Relaxed structures: Sc3CuS3Te2

In Sc3CuS3Te2, every Sc atom was replaced by Al, In or Lu. Each began in the structure of Sc3CuS3Te2, and the atoms and the lattice relaxed within its symmetry.

Sc3CuS3Te2 (P-62m), relaxed in LDA (VASP):
{"group": "P-62m", "cell": {"a": 8.926, "c": 4.038}, "sites": [["Cu", "1b", 0, 0, 0.5], ["S", "3g", 0, 0.241, 0.5], ["Sc", "3f", 0, 0.3816, 0], ["Te", "2c", "1/3", "2/3", 0]]}

Sc3CuS3Te2 (P-62m), relaxed in PBEsol (SIESTA):
{"group": "P-62m", "cell": {"a": 9.037, "c": 4.059}, "sites": [["Cu", "1b", 0, 0, 0.5], ["S", "3g", 0, 0.2431, 0.5], ["Sc", "3f", 0, 0.3833, 0], ["Te", "2c", "1/3", "2/3", 0]]}

Al3CuS3Te2 (P-62m), unstable to distortion according to a learned potential, relaxed in LDA (VASP):
{"group": "P-62m", "cell": {"a": 8.644, "c": 3.728}, "sites": [["Al", "3f", 0, 0.3907, 0], ["Cu", "1b", 0, 0, 0.5], ["S", "3g", 0, 0.2489, 0.5], ["Te", "2c", "1/3", "2/3", 0]]}

Al3CuS3Te2 (P-62m), unstable to distortion according to a learned potential, relaxed in PBEsol (SIESTA):
{"group": "P-62m", "cell": {"a": 8.814, "c": 3.724}, "sites": [["Al", "3f", 0, 0.3935, 0], ["Cu", "1b", 0, 0, 0.5], ["S", "3g", 0, 0.2492, 0.5], ["Te", "2c", "1/3", "2/3", 0]]}

In3CuS3Te2 (P-62m), unstable to distortion according to a learned potential, relaxed in LDA (VASP):
{"group": "P-62m", "cell": {"a": 9.166, "c": 3.95}, "sites": [["Cu", "1b", 0, 0, 0.5], ["In", "3f", 0, 0.39, 0], ["S", "3g", 0, 0.2345, 0.5], ["Te", "2c", "1/3", "2/3", 0]]}

In3CuS3Te2 (P-62m), unstable to distortion according to a learned potential, relaxed in PBEsol (SIESTA):
{"group": "P-62m", "cell": {"a": 9.354, "c": 3.989}, "sites": [["Cu", "1b", 0, 0, 0.5], ["In", "3f", 0, 0.3908, 0], ["S", "3g", 0, 0.2347, 0.5], ["Te", "2c", "1/3", "2/3", 0]]}

Lu3CuS3Te2 (P-62m), relaxed in LDA (VASP):
{"group": "P-62m", "cell": {"a": 9.19, "c": 4.17}, "sites": [["Cu", "1b", 0, 0, 0.5], ["Lu", "3f", 0, 0.379, 0], ["S", "3g", 0, 0.2348, 0.5], ["Te", "2c", "1/3", "2/3", 0]]}

Lu3CuS3Te2 (P-62m), relaxed in PBEsol (SIESTA):
{"group": "P-62m", "cell": {"a": 9.299, "c": 4.192}, "sites": [["Cu", "1b", 0, 0, 0.5], ["Lu", "3f", 0, 0.3815, 0], ["S", "3g", 0, 0.2372, 0.5], ["Te", "2c", "1/3", "2/3", 0]]}

Al3CuS3Te2 (P-62m), held on the lattice of Sc3CuS3Te2, relaxed in PBE (GPAW):
{"group": "P-62m", "cell": {"a": 9.099, "c": 4.159}, "sites": [["Al", "3f", 0, 0.3769, 0], ["Cu", "1b", 0, 0, 0.5], ["S", "3g", 0, 0.2515, 0.5], ["Te", "2c", "1/3", "2/3", 0]]}

Al3CuS3Te2 (P-62m), held on the lattice of Sc3CuS3Te2, relaxed in LDA (VASP):
{"group": "P-62m", "cell": {"a": 8.926, "c": 4.038}, "sites": [["Al", "3f", 0, 0.3771, 0], ["Cu", "1b", 0, 0, 0.5], ["S", "3g", 0, 0.2484, 0.5], ["Te", "2c", "1/3", "2/3", 0]]}

Al3CuS3Te2 (P-62m), held on the lattice of Sc3CuS3Te2, relaxed in PBEsol (SIESTA):
{"group": "P-62m", "cell": {"a": 9.037, "c": 4.059}, "sites": [["Al", "3f", 0, 0.3806, 0], ["Cu", "1b", 0, 0, 0.5], ["S", "3g", 0, 0.2502, 0.5], ["Te", "2c", "1/3", "2/3", 0]]}
